Relaxed surfaces of HfSi2 (Cmcm)

Miller indices refer to the conventional cell with roughly a = 3.7 Å, b = 14.6 Å, c = 3.6 Å. A slab's termination, or an adsorbate's site, needn't be the most stable one. Unless it was free, the lattice is the bulk crystal's, which may come from another functional.

A (021) slab with O added as an adsorbate (Hf12OSi24), relaxed in RPBE with the first 22 atoms held:
37
Lattice="7.4076 0 0 1.8519 8.2269 0 0 0 23.9336" pbc="T T F"
Si 3.704 5.77 6.225
Si 7.408 5.77 6.225
Si 3.704 1.981 6.627
Si 7.408 1.981 6.627
Hf 1.852 7.557 7.326
Hf 5.556 7.557 7.326
Hf 1.852 4.039 7.53
Hf 5.556 4.039 7.53
Si 1.852 1.288 8.17
Si 5.556 1.288 8.17
Si 3.704 5.979 8.571
Si 7.408 5.979 8.571
Si 3.704 3.766 9.514
Si 7.408 3.766 9.514
Si 3.704 0.406 9.916
Si 7.408 0.406 9.916
Hf 1.852 5.917 10.553
Hf 5.556 5.917 10.553
Hf 1.852 2.319 10.881
Hf 5.556 2.319 10.881
Si 3.704 7.83 11.517
Si 7.408 7.83 11.517
Si 3.704 4.422 11.895
Si 7.409 4.44 11.893
Si 3.689 2.233 12.879
Si 7.419 2.222 12.863
Si 1.806 6.935 13.204
Si 5.592 6.943 13.196
Hf 1.826 4.17 13.9
Hf 5.578 4.195 13.86
Hf 5.555 0.676 14.102
Hf 1.854 0.607 14.288
Si 3.703 6.112 14.701
Si 7.399 6.253 14.815
Si 3.73 2.48 15.221
Si 7.385 2.481 15.205
O 3.71 7.419 15.751

A (021) slab with O added as an adsorbate (Hf12OSi24), relaxed in RPBE with the first 22 atoms held:
37
Lattice="7.4076 0 0 1.8519 8.2269 0 0 0 23.9336" pbc="T T F"
Si 3.704 5.77 6.225
Si 7.408 5.77 6.225
Si 3.704 1.981 6.627
Si 7.408 1.981 6.627
Hf 1.852 7.557 7.326
Hf 5.556 7.557 7.326
Hf 1.852 4.039 7.53
Hf 5.556 4.039 7.53
Si 1.852 1.288 8.17
Si 5.556 1.288 8.17
Si 3.704 5.979 8.571
Si 7.408 5.979 8.571
Si 3.704 3.766 9.514
Si 7.408 3.766 9.514
Si 3.704 0.406 9.916
Si 7.408 0.406 9.916
Hf 1.852 5.917 10.553
Hf 5.556 5.917 10.553
Hf 1.852 2.319 10.881
Hf 5.556 2.319 10.881
Si 3.704 7.83 11.517
Si 7.408 7.83 11.517
Si 3.705 4.418 11.888
Si 7.406 4.476 11.926
Si 3.704 2.172 12.873
Si 7.406 2.287 12.866
Si 1.848 6.913 13.206
Si 5.558 6.959 13.287
Hf 1.902 4.188 13.883
Hf 5.502 4.204 13.876
Hf 1.732 0.672 14.198
Hf 5.676 0.668 14.189
Si 3.697 6.232 14.781
Si 7.426 6.221 14.793
Si 3.706 2.419 15.217
Si 7.401 2.76 15.306
O 7.403 1.045 15.568
